Relaxed point defects in BaNbS3 (P63/mmc)

Each is one defect in a periodic cell, named by the atoms that it adds and removes. Nearby atoms may have rearranged, and its site needn't be the most stable one. Unless it was free, the lattice is the bulk crystal's, which may come from another functional.

One S vacancy (Ba12Nb12S35), relaxed in r2SCAN:
59
Lattice="0 0 -11.4274 0 -11.9938 0 -10.3869 5.9969 0" pbc="T T T"
S -1.751 -10.922 -9.999
S -3.582 -7.954 -9.999
Ba -0.196 -8 -9.999
Ba -6.925 -7.651 -9.999
S -1.711 -4.926 -9.999
S -8.648 -4.753 -9.999
S -5.201 -4.753 -9.999
Ba -3.267 -2.003 -9.999
S -8.712 0.952 -9.999
S -5.138 0.952 -9.999
S -10.268 4.04 -9.999
Nb -10.364 -5.925 -8.508
Nb -3.485 -5.925 -8.508
Nb -6.925 0.364 -8.44
S -8.562 -1.117 -7.374
S -5.287 -1.117 -7.374
S -8.594 -7.015 -7.168
S -5.255 -7.015 -7.168
S -1.674 -7.006 -7.184
S -1.789 -1.009 -7.184
Ba -3.406 -10.012 -7.105
S -0.012 -9.924 -7.069
Ba -0.056 -4.015 -7.105
S -3.45 -3.927 -7.069
Ba -6.925 -4.029 -7.037
S -6.925 2.111 -6.936
Nb -3.458 -6.047 -5.776
Nb -0.004 -0.05 -5.776
Nb -6.925 -0.163 -5.732
S -3.51 -8.101 -4.285
Ba -0.056 -8.087 -4.285
Ba -6.925 -7.845 -4.285
S -1.687 -5.077 -4.285
S -8.636 -5.033 -4.285
S -5.213 -5.033 -4.285
S -6.925 -2.18 -4.285
Ba -3.406 -2.091 -4.285
S -8.738 0.73 -4.285
S -5.111 0.73 -4.285
S -1.775 0.919 -4.285
S -10.339 3.893 -4.285
Nb -3.458 -6.047 -2.795
Nb -6.925 -0.163 -2.838
Nb -0.004 -0.05 -2.795
S -6.925 2.111 -1.635
Ba -3.406 -10.012 -1.466
S -0.012 -9.924 -1.501
Ba -6.925 -4.029 -1.533
Ba -0.056 -4.015 -1.466
S -3.45 -3.927 -1.501
S -8.594 -7.015 -1.403
S -5.255 -7.015 -1.403
S -1.674 -7.006 -1.387
S -1.789 -1.009 -1.387
S -8.562 -1.117 -1.196
S -5.287 -1.117 -1.196
Nb -10.364 -5.925 -0.063
Nb -3.485 -5.925 -0.063
Nb -6.925 0.364 -0.13
